Relaxed structures from a DFT study of Hf(MeCp)(NH3) adsorbed on Hf/N-terminated HfN(100)

They can include metastable forms and reference structures, such as a clean host or a free molecule. Learned potentials proposed many of the starting structures, and made any amorphous part.

A slab (C6H10Hf41N41), relaxed in rev-vdW-DF2 with the first 40 atoms held:
98
Lattice="10.1277 0 0 0 10.1277 0 0 0 27.5" pbc="T T F"
N 0.01 0 6
Hf 5.074 0 6
N 3.048 1.013 6
Hf 8.112 1.013 6
Hf 1.023 2.026 6
N 6.087 2.026 6
Hf 4.061 3.038 6
N 9.125 3.038 6
N 2.035 4.051 6
Hf 7.099 4.051 6
Hf 0.01 5.064 6
N 5.074 5.064 6
Hf 3.048 6.077 6
N 8.112 6.077 6
N 1.023 7.089 6
Hf 6.087 7.089 6
N 4.061 8.102 6
Hf 9.125 8.102 6
Hf 2.035 9.115 6
N 7.099 9.115 6
Hf 0.01 0 8.265
N 5.074 0 8.265
Hf 3.048 1.013 8.265
N 8.112 1.013 8.265
N 1.023 2.026 8.265
Hf 6.087 2.026 8.265
N 4.061 3.038 8.265
Hf 9.125 3.038 8.265
Hf 2.035 4.051 8.265
N 7.099 4.051 8.265
N 0.01 5.064 8.265
Hf 5.074 5.064 8.265
N 3.048 6.077 8.265
Hf 8.112 6.077 8.265
Hf 1.023 7.089 8.265
N 6.087 7.089 8.265
Hf 4.061 8.102 8.265
N 9.125 8.102 8.265
N 2.035 9.115 8.265
Hf 7.099 9.115 8.265
Hf 5.068 0.028 10.511
Hf 8.099 1.024 10.526
Hf 1.044 2.031 10.524
Hf 7.08 4.044 10.527
Hf 0.019 5.06 10.518
Hf 3.052 6.056 10.53
N 8.113 6.07 10.55
Hf 6.082 7.083 10.52
Hf 9.123 8.102 10.519
Hf 2.04 9.133 10.522
N 7.092 9.119 10.549
N 0.005 0.005 10.556
N 3.05 1.016 10.598
N 6.085 2.03 10.597
Hf 4.061 3.035 10.593
N 9.126 3.04 10.559
N 2.043 4.042 10.565
N 5.072 5.053 10.567
N 1.026 7.096 10.556
N 4.059 8.111 10.559
Hf 9.122 3.045 12.709
Hf 8.123 6.087 12.707
Hf 1.013 7.106 12.711
Hf 4.063 8.097 12.701
Hf 7.108 9.094 12.693
N 5.08 10.111 12.741
Hf 10.121 10.126 12.704
N 0.991 2.008 12.795
N 4.061 3.037 12.782
Hf 1.97 4.095 12.783
N 7.133 4.058 12.798
Hf 5.112 5.134 12.785
N 3.035 6.115 12.82
N 2.029 9.117 12.845
Hf 3.023 0.991 12.869
N 8.117 1.014 12.851
Hf 6.117 2.02 12.87
N 10.123 5.076 12.856
N 6.092 7.109 12.856
N 9.124 8.107 12.852
H 6.178 0.73 15.019
Hf 4.003 3.205 14.958
H 3.742 10.049 15.025
C 3.927 0.982 15.286
C 5.397 1.47 15.281
H 3.149 5.807 15.651
N 3.396 5.049 16.299
C 5.548 2.237 16.545
C 3.354 1.509 16.552
H 2.337 1.321 16.893
H 6.478 2.694 16.881
H 2.573 4.872 16.889
H 4.162 5.391 16.891
C 4.353 2.175 17.293
C 4.142 2.823 18.628
H 3.096 3.139 18.768
H 4.795 3.699 18.765
H 4.377 2.116 19.439

A slab (C6H10Hf41N41), relaxed in rev-vdW-DF2 with the first 40 atoms held:
98
Lattice="10.1277 0 0 0 10.1277 0 0 0 27.5" pbc="T T F"
N 0.01 0 6
Hf 5.074 0 6
N 3.048 1.013 6
Hf 8.112 1.013 6
Hf 1.023 2.026 6
N 6.087 2.026 6
Hf 4.061 3.038 6
N 9.125 3.038 6
N 2.035 4.051 6
Hf 7.099 4.051 6
Hf 0.01 5.064 6
N 5.074 5.064 6
Hf 3.048 6.077 6
N 8.112 6.077 6
N 1.023 7.089 6
Hf 6.087 7.089 6
N 4.061 8.102 6
Hf 9.125 8.102 6
Hf 2.035 9.115 6
N 7.099 9.115 6
Hf 0.01 0 8.265
N 5.074 0 8.265
Hf 3.048 1.013 8.265
N 8.112 1.013 8.265
N 1.023 2.026 8.265
Hf 6.087 2.026 8.265
N 4.061 3.038 8.265
Hf 9.125 3.038 8.265
Hf 2.035 4.051 8.265
N 7.099 4.051 8.265
N 0.01 5.064 8.265
Hf 5.074 5.064 8.265
N 3.048 6.077 8.265
Hf 8.112 6.077 8.265
Hf 1.023 7.089 8.265
N 6.087 7.089 8.265
Hf 4.061 8.102 8.265
N 9.125 8.102 8.265
N 2.035 9.115 8.265
Hf 7.099 9.115 8.265
Hf 8.115 1.014 10.524
Hf 1.022 2.028 10.514
Hf 4.064 3.057 10.52
Hf 7.089 4.057 10.518
Hf 0.021 5.071 10.515
Hf 6.067 7.082 10.526
Hf 9.137 8.1 10.522
Hf 2.038 9.094 10.528
Hf 5.07 10.118 10.522
N 3.049 1.013 10.559
N 6.084 2.021 10.563
N 9.123 3.046 10.556
N 2.038 4.058 10.559
N 5.073 5.068 10.572
Hf 3.051 6.08 10.624
N 8.109 6.077 10.559
N 1.024 7.085 10.582
N 4.058 8.101 10.554
N 7.102 9.112 10.552
N 0.015 10.124 10.556
Hf 0.004 0.015 12.712
Hf 3.039 1.018 12.705
Hf 6.096 2.017 12.715
Hf 9.117 3.031 12.711
Hf 2.008 4.012 12.742
Hf 8.113 6.074 12.707
Hf 7.118 9.118 12.698
N 5.082 0.012 12.816
N 1.017 2.018 12.845
N 4.073 3.009 12.808
Hf 5.117 5.035 12.818
N 10.101 5.055 12.795
N 3.043 6.069 12.812
Hf 0.974 7.099 12.822
N 6.117 7.101 12.806
Hf 4.078 8.13 12.777
N 2.028 9.14 12.813
N 8.111 1.01 12.851
N 7.106 4.043 12.855
N 9.119 8.102 12.86
H 4.513 9.026 14.857
Hf 3.079 6.028 14.972
C 4.116 8.169 15.43
H 2.919 3.304 15.764
H 5.99 6.984 15.838
H 2.026 8.866 15.905
H 1.443 3.961 16.09
C 4.953 7.194 16.088
C 2.855 8.198 16.125
N 2.455 4.125 16.185
H 2.682 4.13 17.191
C 4.228 6.655 17.177
C 2.936 7.263 17.186
H 5.284 4.824 17.619
H 2.132 7.025 17.881
C 4.738 5.627 18.139
H 3.924 5.174 18.727
H 5.435 6.079 18.863

A slab (C6H10Hf41N41), relaxed in rev-vdW-DF2 with the first 40 atoms held:
98
Lattice="10.1277 0 0 0 10.1277 0 0 0 27.5" pbc="T T F"
N 0.01 0 6
Hf 5.074 0 6
N 3.048 1.013 6
Hf 8.112 1.013 6
Hf 1.023 2.026 6
N 6.087 2.026 6
Hf 4.061 3.038 6
N 9.125 3.038 6
N 2.035 4.051 6
Hf 7.099 4.051 6
Hf 0.01 5.064 6
N 5.074 5.064 6
Hf 3.048 6.077 6
N 8.112 6.077 6
N 1.023 7.089 6
Hf 6.087 7.089 6
N 4.061 8.102 6
Hf 9.125 8.102 6
Hf 2.035 9.115 6
N 7.099 9.115 6
Hf 0.01 0 8.265
N 5.074 0 8.265
Hf 3.048 1.013 8.265
N 8.112 1.013 8.265
N 1.023 2.026 8.265
Hf 6.087 2.026 8.265
N 4.061 3.038 8.265
Hf 9.125 3.038 8.265
Hf 2.035 4.051 8.265
N 7.099 4.051 8.265
N 0.01 5.064 8.265
Hf 5.074 5.064 8.265
N 3.048 6.077 8.265
Hf 8.112 6.077 8.265
Hf 1.023 7.089 8.265
N 6.087 7.089 8.265
Hf 4.061 8.102 8.265
N 9.125 8.102 8.265
N 2.035 9.115 8.265
Hf 7.099 9.115 8.265
Hf 5.072 0.021 10.527
Hf 8.101 1.016 10.522
Hf 1.042 2.033 10.527
Hf 7.088 4.043 10.517
Hf 0.02 5.058 10.518
Hf 3.045 6.059 10.518
Hf 6.088 7.086 10.514
Hf 9.122 8.101 10.524
Hf 2.038 9.126 10.521
N 0.007 0.003 10.552
N 3.052 1.013 10.554
N 6.085 2.03 10.58
Hf 4.059 3.035 10.624
N 9.129 3.038 10.561
N 2.037 4.047 10.575
N 5.071 5.057 10.559
N 8.114 6.069 10.557
N 1.025 7.094 10.562
N 4.06 8.102 10.558
N 7.095 9.118 10.556
Hf 9.125 3.041 12.709
Hf 5.098 5.104 12.743
Hf 8.12 6.085 12.713
Hf 1.013 7.099 12.714
Hf 4.07 8.097 12.703
Hf 7.106 9.1 12.712
Hf 10.119 10.124 12.698
Hf 3.032 0.985 12.776
N 0.994 2.015 12.808
Hf 6.136 2.013 12.822
N 4.067 3.046 12.812
Hf 1.997 4.083 12.82
N 7.135 4.059 12.798
N 3.035 6.108 12.802
N 6.091 7.098 12.845
N 2.028 9.104 12.816
N 5.082 10.101 12.811
N 8.12 1.012 12.859
N 0.004 5.072 12.856
N 9.126 8.105 12.851
H 2.574 0.098 14.856
Hf 4.056 3.075 14.974
C 2.988 0.945 15.431
H 1.136 2.163 15.848
H 5.067 0.214 15.892
H 4.293 5.753 15.897
H 5.801 5.097 15.991
C 4.252 0.894 16.119
C 2.171 1.935 16.093
N 4.81 4.916 16.207
C 4.192 1.829 17.18
C 2.912 2.462 17.178
H 4.717 4.852 17.232
H 1.901 4.319 17.618
H 5.005 2.051 17.872
C 2.428 3.503 18.139
H 3.254 3.94 18.723
H 1.722 3.07 18.866

A slab (C6H10Hf41N41), relaxed in rev-vdW-DF2 with the first 40 atoms held:
98
Lattice="10.1277 0 0 0 10.1277 0 0 0 27.5" pbc="T T F"
N 0.01 0 6
Hf 5.074 0 6
N 3.048 1.013 6
Hf 8.112 1.013 6
Hf 1.023 2.026 6
N 6.087 2.026 6
Hf 4.061 3.038 6
N 9.125 3.038 6
N 2.035 4.051 6
Hf 7.099 4.051 6
Hf 0.01 5.064 6
N 5.074 5.064 6
Hf 3.048 6.077 6
N 8.112 6.077 6
N 1.023 7.089 6
Hf 6.087 7.089 6
N 4.061 8.102 6
Hf 9.125 8.102 6
Hf 2.035 9.115 6
N 7.099 9.115 6
Hf 0.01 0 8.265
N 5.074 0 8.265
Hf 3.048 1.013 8.265
N 8.112 1.013 8.265
N 1.023 2.026 8.265
Hf 6.087 2.026 8.265
N 4.061 3.038 8.265
Hf 9.125 3.038 8.265
Hf 2.035 4.051 8.265
N 7.099 4.051 8.265
N 0.01 5.064 8.265
Hf 5.074 5.064 8.265
N 3.048 6.077 8.265
Hf 8.112 6.077 8.265
Hf 1.023 7.089 8.265
N 6.087 7.089 8.265
Hf 4.061 8.102 8.265
N 9.125 8.102 8.265
N 2.035 9.115 8.265
Hf 7.099 9.115 8.265
Hf 5.068 0.027 10.512
Hf 8.099 1.022 10.526
Hf 1.043 2.03 10.522
Hf 7.081 4.044 10.527
Hf 0.018 5.06 10.518
Hf 3.051 6.055 10.53
Hf 6.082 7.083 10.518
Hf 9.122 8.102 10.52
Hf 2.039 9.132 10.522
N 7.091 9.119 10.549
N 0.005 0.004 10.557
N 3.05 1.016 10.6
N 6.085 2.03 10.595
Hf 4.061 3.035 10.593
N 9.126 3.04 10.56
N 2.042 4.041 10.566
N 5.073 5.054 10.568
N 8.112 6.07 10.55
N 1.026 7.096 10.558
N 4.058 8.11 10.56
Hf 9.122 3.044 12.71
Hf 8.123 6.087 12.707
Hf 1.013 7.104 12.713
Hf 4.063 8.095 12.702
Hf 7.108 9.094 12.694
N 5.078 10.11 12.742
Hf 10.12 10.124 12.704
N 0.991 2.006 12.793
N 4.061 3.035 12.782
Hf 1.973 4.09 12.785
N 7.133 4.057 12.799
Hf 5.11 5.129 12.785
N 3.034 6.115 12.82
N 2.029 9.116 12.845
Hf 3.023 0.992 12.868
N 8.116 1.013 12.852
Hf 6.116 2.021 12.862
N 10.123 5.074 12.853
N 6.091 7.107 12.853
N 9.124 8.105 12.854
H 6.183 0.73 15
Hf 3.994 3.221 14.962
H 3.712 10.064 15.024
C 3.932 0.986 15.299
C 5.396 1.458 15.28
H 3.099 5.809 15.644
H 7.41 3.323 16.113
N 3.376 5.062 16.293
C 5.59 2.24 16.523
C 3.374 1.525 16.563
H 2.358 1.355 16.914
C 6.917 2.786 16.942
H 2.57 4.872 16.902
H 4.146 5.429 16.865
H 7.601 1.973 17.252
C 4.396 2.197 17.269
H 6.824 3.483 17.787
H 4.25 2.727 18.213

A slab (C6H10Hf41N41), relaxed in rev-vdW-DF2 with the first 40 atoms held:
98
Lattice="10.1277 0 0 0 10.1277 0 0 0 27.5" pbc="T T F"
N 0.01 0 6
Hf 5.074 0 6
N 3.048 1.013 6
Hf 8.112 1.013 6
Hf 1.023 2.026 6
N 6.087 2.026 6
Hf 4.061 3.038 6
N 9.125 3.038 6
N 2.035 4.051 6
Hf 7.099 4.051 6
Hf 0.01 5.064 6
N 5.074 5.064 6
Hf 3.048 6.077 6
N 8.112 6.077 6
N 1.023 7.089 6
Hf 6.087 7.089 6
N 4.061 8.102 6
Hf 9.125 8.102 6
Hf 2.035 9.115 6
N 7.099 9.115 6
Hf 0.01 0 8.265
N 5.074 0 8.265
Hf 3.048 1.013 8.265
N 8.112 1.013 8.265
N 1.023 2.026 8.265
Hf 6.087 2.026 8.265
N 4.061 3.038 8.265
Hf 9.125 3.038 8.265
Hf 2.035 4.051 8.265
N 7.099 4.051 8.265
N 0.01 5.064 8.265
Hf 5.074 5.064 8.265
N 3.048 6.077 8.265
Hf 8.112 6.077 8.265
Hf 1.023 7.089 8.265
N 6.087 7.089 8.265
Hf 4.061 8.102 8.265
N 9.125 8.102 8.265
N 2.035 9.115 8.265
Hf 7.099 9.115 8.265
Hf 5.067 0.02 10.526
Hf 8.102 1.016 10.522
Hf 1.041 2.022 10.519
Hf 7.078 4.049 10.527
Hf 0.013 5.064 10.514
Hf 3.056 6.066 10.516
Hf 6.084 7.078 10.522
Hf 9.126 8.099 10.524
Hf 2.041 9.126 10.518
N 0.005 0.002 10.563
N 3.053 1.014 10.574
N 6.086 2.029 10.554
Hf 4.065 3.036 10.624
N 9.125 3.037 10.559
N 2.043 4.048 10.559
N 5.069 5.062 10.581
N 8.109 6.072 10.556
N 1.03 7.092 10.556
N 4.061 8.106 10.56
N 7.097 9.112 10.552
Hf 9.13 3.048 12.704
Hf 1.996 4.077 12.742
Hf 8.127 6.083 12.712
Hf 1.015 7.097 12.712
Hf 4.059 8.102 12.708
Hf 7.103 9.096 12.698
Hf 0.001 10.118 12.715
Hf 3.019 0.972 12.819
N 8.124 1.005 12.816
N 0.992 2.014 12.806
Hf 6.114 2.008 12.777
N 4.054 3.045 12.811
N 7.125 4.059 12.811
N 0.002 5.069 12.845
Hf 5.085 5.113 12.821
N 3.04 6.113 12.796
N 5.085 10.098 12.807
N 6.087 7.096 12.859
N 9.123 8.103 12.851
N 2.028 9.109 12.855
H 7.002 1.554 14.856
Hf 4.019 3.022 14.972
C 6.155 1.971 15.429
H 1.314 3.164 15.819
H 4.95 0.118 15.878
H 6.878 4.06 15.862
H 1.931 4.677 16.029
C 5.174 1.157 16.108
C 6.203 3.243 16.103
N 2.129 3.679 16.188
C 4.652 1.906 17.189
C 5.275 3.192 17.171
H 2.161 3.521 17.207
H 2.813 0.878 17.665
H 5.051 4.011 17.854
C 3.626 1.426 18.169
H 3.186 2.256 18.743
H 4.075 0.739 18.903
